Relaxed structures: amorphous Fe69B26Si5

A learned potential made each cell by melting and quenching, and DFT then relaxed it at 0 K.

A cell of the glass, with its volume free (26 B, 69 Fe and 5 Si atoms), relaxed in r2SCAN:
100
Lattice="10.028 0 0 0 10.028 0 0 0 10.028" pbc="T T T"
B 7.139 0.963 0.134
B 5.583 8.253 0.227
Fe 9.002 4.768 0.413
Fe 1.292 3.038 0.502
Fe 8.814 9.466 0.523
Fe 7.218 3.204 0.941
Fe 4.977 6.325 0.927
Fe 3.302 4.527 1.013
B 4.194 9.987 1.047
Fe 5.079 2.163 1.142
Fe 9.53 7.107 1.122
Si 2.586 6.914 1.33
Fe 0.482 0.821 1.492
B 9.481 2.857 1.508
B 5.419 4.304 1.557
Fe 6.205 9.98 1.635
Si 2.755 1.74 1.833
Fe 7.203 5.501 1.812
Fe 2.457 9.197 1.848
Fe 7.007 7.819 1.886
B 0.386 8.814 1.947
Fe 8.061 1.376 2.232
Si 0.922 5.209 2.245
Fe 4.597 8.2 2.329
Fe 0.997 2.777 2.978
Fe 4.238 0.596 3.102
B 6.129 1.469 3.13
Fe 4.066 3.487 3.157
Fe 6.543 3.48 3.19
Fe 8.934 3.9 3.185
Fe 5.268 5.819 3.238
Fe 8.949 6.408 3.155
Fe 8.739 9.157 3.157
B 9.688 1.031 3.576
Fe 3.012 6.567 3.668
Fe 0.874 7.672 3.701
Fe 1.694 0.296 3.77
B 3.225 8.784 3.844
B 7.405 5.229 4.036
Fe 6.181 9.607 4.143
Fe 7.014 7.239 4.476
Fe 1.573 4.542 4.608
Fe 7.82 1.47 4.672
Fe 2.748 2.186 4.767
B 9.004 7.845 4.824
Fe 5.219 2.2 4.901
Fe 0.211 2.188 5.19
B 3.747 3.953 5.238
Fe 0.029 9.628 5.205
Fe 3.958 0.147 5.338
Fe 5.764 4.63 5.264
Fe 9.502 5.74 5.333
Fe 4.769 7.766 5.342
Fe 8.099 3.78 5.392
B 1.605 6.47 5.46
Fe 2.354 8.39 5.642
B 7.408 5.711 5.815
Fe 7.83 9.384 5.919
B 0.357 7.566 5.959
Fe 3.479 5.816 6.12
B 6.624 2.79 6.377
B 9.947 3.854 6.434
Fe 1.834 0.735 6.654
Fe 6.068 0.756 6.697
B 9.562 0.745 6.826
Fe 2.305 3.487 6.844
Fe 8.258 7.316 6.907
B 0.545 2.25 7.233
Fe 4.895 3.777 7.213
Fe 0.99 5.461 7.24
Fe 5.916 6.101 7.225
Si 3.945 1.637 7.329
Fe 8.45 2.39 7.293
Fe 3.801 9.355 7.499
Fe 8.194 4.998 7.641
B 4.218 7.318 7.563
Fe 0.049 8.864 7.576
Fe 2.051 7.412 7.813
Fe 6.059 8.49 7.914
Fe 7.935 0.122 8.306
B 1.923 9.416 8.33
B 1.814 2.389 8.54
Fe 6.388 2.343 8.61
Fe 0.082 3.735 8.571
Fe 3.609 5.527 8.597
Fe 0.442 0.848 8.823
Si 9.66 6.805 8.796
B 2.117 4.153 8.889
B 7.966 3.602 9.034
B 5.232 6.877 9.039
Fe 5.223 0.378 9.302
Fe 3.804 2.963 9.258
Fe 6.062 4.756 9.438
Fe 7.364 6.955 9.521
Fe 3.592 8.225 9.6
Fe 2.737 0.735 9.658
B 6.925 9.173 9.838
Fe 8.867 1.984 9.865
Fe 1.322 5.713 9.899
Fe 1.059 8.569 9.967

A cell of the glass, with its volume free (26 B, 69 Fe and 5 Si atoms), relaxed in r2SCAN:
100
Lattice="10.0228 0 0 0 10.0228 0 0 0 10.0228" pbc="T T T"
Fe 8.453 2.44 0.052
B 0.588 5.199 0.102
B 7.456 4.332 0.249
Fe 0.803 2.979 0.307
B 1.766 6.578 0.261
B 4.764 8.175 0.302
Fe 5.32 0.042 0.42
Fe 8.161 10.015 0.398
Fe 5.015 2.435 0.727
Fe 5.153 4.725 0.691
B 5.576 6.753 0.7
Fe 1.191 0.553 0.848
B 8.543 7.976 0.805
Fe 7.457 6.185 1.163
Fe 3.511 6.541 1.381
Fe 9.147 4.432 1.505
Fe 9.977 6.708 1.634
Fe 6.651 8.48 1.578
Fe 2.783 2.901 1.77
Fe 1.621 4.999 1.897
Si 1.832 8.24 1.913
Fe 3.759 0.756 2.183
Fe 9.598 9.235 2.19
Si 6.438 1.272 2.273
Fe 6.931 3.739 2.264
Fe 8.974 1.796 2.409
Fe 4.353 8.493 2.445
B 8.341 7.671 2.615
B 0.507 3.317 2.697
B 3.6 4.815 2.658
Fe 5.49 5.997 2.896
Fe 1.344 1.505 3.036
Fe 4.753 3.132 3.204
B 8.721 3.674 3.434
Fe 8.044 5.87 3.514
Fe 2.684 6.556 3.625
Si 6.395 8.361 3.838
Fe 0.216 5.04 3.899
Fe 0.422 7.539 3.945
Fe 2.446 9.466 3.863
Fe 7.751 0.282 4.054
B 3.172 1.602 4.054
Fe 2.208 3.715 4.169
Si 0.07 0.031 4.266
Fe 5.16 0.719 4.366
B 6.286 4.48 4.356
Fe 7.133 2.54 4.51
Fe 9.674 2.396 4.821
Fe 4.243 5.055 4.819
Fe 4.399 7.95 4.837
Fe 8.433 8.198 4.976
B 5.325 3.099 5.131
Fe 6.464 6.431 5.186
B 2.217 7.866 5.277
B 9.275 6.368 5.426
Fe 8.267 4.488 5.54
Fe 1.644 1.294 5.588
Fe 1.405 5.944 5.748
B 3.323 6.568 5.799
Fe 3.552 2.671 5.895
B 1.411 9.263 5.902
B 7.379 0.932 5.961
Fe 3.62 9.906 6.016
Fe 6.438 8.984 6.316
Fe 9.251 0.156 6.381
Fe 0.669 3.812 6.507
Fe 5.798 4.388 6.638
Fe 5.599 1.673 6.714
Fe 0.218 7.788 6.815
B 0.277 1.772 7.019
B 9.705 5.687 7.028
Fe 8.251 2.522 7.084
Fe 3.129 4.934 7.11
Fe 7.789 6.595 7.096
Fe 5.094 6.802 7.074
Fe 2.664 7.814 7.34
B 7.566 4.495 7.489
B 3.644 1.257 7.583
Fe 1.837 0.033 7.877
Fe 1.944 2.588 8.1
Si 8.575 8.746 8.125
Fe 7.145 0.558 8.194
Fe 4.63 9.366 8.198
Fe 1.318 5.985 8.309
B 9.906 2.685 8.438
Fe 4.222 3.086 8.351
B 4.745 4.987 8.447
Fe 9.126 4.439 8.688
Fe 9.822 0.731 8.843
B 5.255 1.364 8.819
Fe 6.539 3.179 8.8
Fe 6.576 5.665 8.921
Fe 3.929 6.693 9.13
Fe 9.102 6.662 9.222
Fe 6.584 8.024 9.161
Fe 3.182 1.26 9.682
Fe 2.765 4.519 9.708
Fe 0.441 8.51 9.817
Fe 2.857 8.754 9.886
B 6.684 1.459 10.008

A cell of the glass, with its volume free (26 B, 69 Fe and 5 Si atoms), relaxed in r2SCAN:
100
Lattice="10.03 0 0 0 10.03 0 0 0 10.03" pbc="T T T"
Fe 3.033 0.516 0.026
Fe 5.577 1.61 0.018
Fe 0.72 6.604 0.035
Fe 4.203 7.774 0.172
B 7.591 4.745 0.521
Fe 8.757 8.904 0.671
Fe 9.633 4.577 0.871
Fe 1.184 8.814 0.886
Fe 5.711 5.927 0.999
B 4.843 9.759 0.998
Fe 0.063 1.099 1.13
Fe 4.281 3.612 1.076
B 2.451 7.027 1.079
Fe 1.991 2.687 1.178
Fe 8.102 2.703 1.27
B 6.331 3.901 1.317
Fe 7.098 0.474 1.827
Fe 1.676 5.062 1.823
Si 7.288 7.284 1.776
B 6.104 2.356 2.116
Fe 9.483 6.96 2.125
Fe 3.227 8.76 2.095
Fe 4.227 1.347 2.312
Fe 3.822 6.057 2.363
Si 1.892 0.582 2.462
Fe 5.463 8.534 2.574
Fe 7.827 4.691 2.701
B 8.976 1.454 2.782
Fe 9.771 9.444 2.851
Fe 0.259 3.101 3.067
Si 3.137 3.726 3.148
Fe 1.563 7.147 3.059
Fe 5.438 4.111 3.172
B 9.857 5.272 3.175
B 8.129 0.386 3.847
Fe 5.83 6.391 3.805
Fe 7.622 8.442 3.753
Fe 7.449 2.429 3.868
Fe 5.982 0.499 4.021
Si 3.636 7.54 4.21
Fe 3.724 9.911 4.235
Fe 2.27 1.942 4.263
Fe 1.463 4.873 4.468
Fe 8.035 6.124 4.49
Fe 9.968 7.566 4.619
Fe 1.422 9.517 4.627
Fe 4.597 2.494 4.785
Fe 9.618 1.445 4.916
B 9.185 9.384 4.894
Fe 9.096 3.991 5.023
Fe 3.908 5.224 5.126
B 0.868 3.021 5.438
Fe 6.522 4.195 5.371
Fe 5.551 8.161 5.508
B 6.362 1.852 5.632
B 9.729 5.946 5.712
Fe 7.545 0.101 5.89
B 1.366 1.351 5.967
B 6.318 6.216 5.966
Fe 1.829 6.825 5.995
Fe 8.018 7.746 6.23
Fe 4.879 0.422 6.274
Fe 2.768 3.244 6.372
Si 3.022 8.868 6.35
Fe 7.963 2.49 6.735
Fe 0.272 9.479 6.681
Fe 0.684 4.64 6.872
Fe 8.137 5.44 7.08
Fe 5.322 2.643 7.245
Fe 4.893 4.939 7.275
B 6.412 8.91 7.257
B 8.796 0.742 7.468
Fe 0.268 2.254 7.495
B 6.833 3.962 7.525
Fe 9.962 7.105 7.515
Fe 2.474 0.811 7.617
B 2.768 4.896 7.599
Fe 3.676 6.897 7.609
Fe 6.526 0.736 7.969
Fe 6.331 7.039 7.972
B 1.662 6.086 8.21
Fe 8.281 8.952 8.243
Fe 4.534 9.132 8.243
B 4.403 1.148 8.33
Fe 1.978 8.309 8.518
B 9.823 5.408 8.619
B 6.915 2.603 8.656
Fe 3.488 3.015 8.86
Fe 8.58 3.803 8.853
Fe 0.382 0.28 8.959
Fe 1.308 4.054 9.121
B 4.965 6.155 9.09
B 1.597 1.965 9.222
B 9.975 8.294 9.183
Fe 5.976 4.307 9.316
Fe 8.248 1.189 9.492
Fe 8.239 6.554 9.511
B 9.995 2.549 9.742
Fe 3.204 5.474 9.736
Fe 6.472 8.864 9.868

A cell of the glass, with its volume free (26 B, 69 Fe and 5 Si atoms), relaxed in r2SCAN:
100
Lattice="10.0369 0 0 0 10.0369 0 0 0 10.0369" pbc="T T T"
B 3.688 0.758 0.059
B 9.435 6.572 0.085
B 2.446 3.973 0.2
Fe 0.248 9.927 0.239
Fe 7.327 3.841 0.341
Fe 4.533 4.376 0.646
Fe 0.566 4.74 0.576
Fe 7.441 0.663 0.779
Fe 1.114 7.443 0.86
Fe 6.093 8.381 1.212
Fe 8.839 8.38 1.341
Fe 3.251 2.424 1.374
Fe 4.042 6.593 1.415
B 9.09 3.646 1.5
Fe 2.466 9.744 1.528
Fe 8.728 5.717 1.707
B 9.319 0.609 1.84
Fe 0.764 2.198 1.755
Fe 4.768 0.492 1.87
Fe 6.369 5.583 1.954
Fe 5.987 2.947 2.155
B 4.165 8.526 2.227
Fe 2.425 4.772 2.315
B 6.536 0.948 2.645
Fe 8.22 2.156 2.667
B 7.797 4.164 2.762
B 4.564 4.959 2.785
Si 0.238 6.798 3.032
Fe 2.518 7.251 3.05
Si 7.371 7.45 3.049
Fe 0.615 9.362 2.968
Si 2.402 1.225 3.295
Fe 0.042 4.146 3.252
Fe 8.09 9.785 3.261
Fe 4.123 2.978 3.55
Fe 5.011 6.986 3.558
Fe 5.762 9.347 3.845
Fe 0.128 1.677 3.987
Fe 3.352 9.222 4.056
Fe 6.132 4.452 4.259
Fe 8.521 5.627 4.334
Fe 6.109 1.676 4.599
Fe 2.018 3.217 4.598
B 8.232 1.237 4.692
Fe 8.969 7.93 4.739
Fe 3.779 5.2 4.818
Fe 1.393 5.6 4.782
B 9.521 9.909 4.818
Fe 8.228 3.308 4.858
Fe 1.254 8 5.031
B 3.19 7.201 5.112
B 4.677 8.14 5.23
Fe 6.657 7.275 5.383
Fe 1.565 0.352 5.459
Si 3.839 1.093 5.492
Fe 7.632 9.682 5.961
Fe 4.421 3.192 6.118
B 7.522 1.779 6.196
B 6.564 3.415 6.152
Fe 0.081 4.018 6.234
B 5.587 4.983 6.192
Fe 9.534 1.431 6.336
Fe 5.381 9.545 6.446
B 2.53 4.278 6.471
Fe 7.652 5.383 6.6
Fe 3.054 8.777 6.63
B 8.264 7.597 6.661
Si 9.936 8.986 6.705
Fe 9.999 6.467 6.831
Fe 4.787 6.866 6.778
Fe 1.977 2.33 6.882
Fe 2.341 6.272 6.99
B 4.088 4.964 7.097
Fe 5.831 1.7 7.391
Fe 8.145 3.035 7.68
Fe 3.568 0.816 7.971
B 0.168 2.545 8.013
Fe 6.777 8.061 7.957
Fe 0.858 0.467 8.066
B 4.758 8.507 8.135
Fe 6.006 4.192 8.222
Fe 8.219 0.395 8.253
Fe 1.333 4.359 8.304
B 3.467 7.4 8.299
Fe 3.649 3.455 8.56
Fe 1.606 8.215 8.575
Fe 9.187 7.974 8.676
Fe 8.925 5.036 8.759
B 0.658 6.317 8.892
B 7.093 2.024 9.166
Fe 5.138 6.348 9.216
Fe 5.744 9.983 9.216
B 2.233 0.009 9.515
Fe 1.722 2.115 9.493
Fe 2.666 5.968 9.628
B 7.565 8.915 9.704
Fe 5.226 2.191 9.92
Fe 9.193 2.188 9.914
Fe 7.356 6.696 9.962
Fe 3.793 8.56 10.019
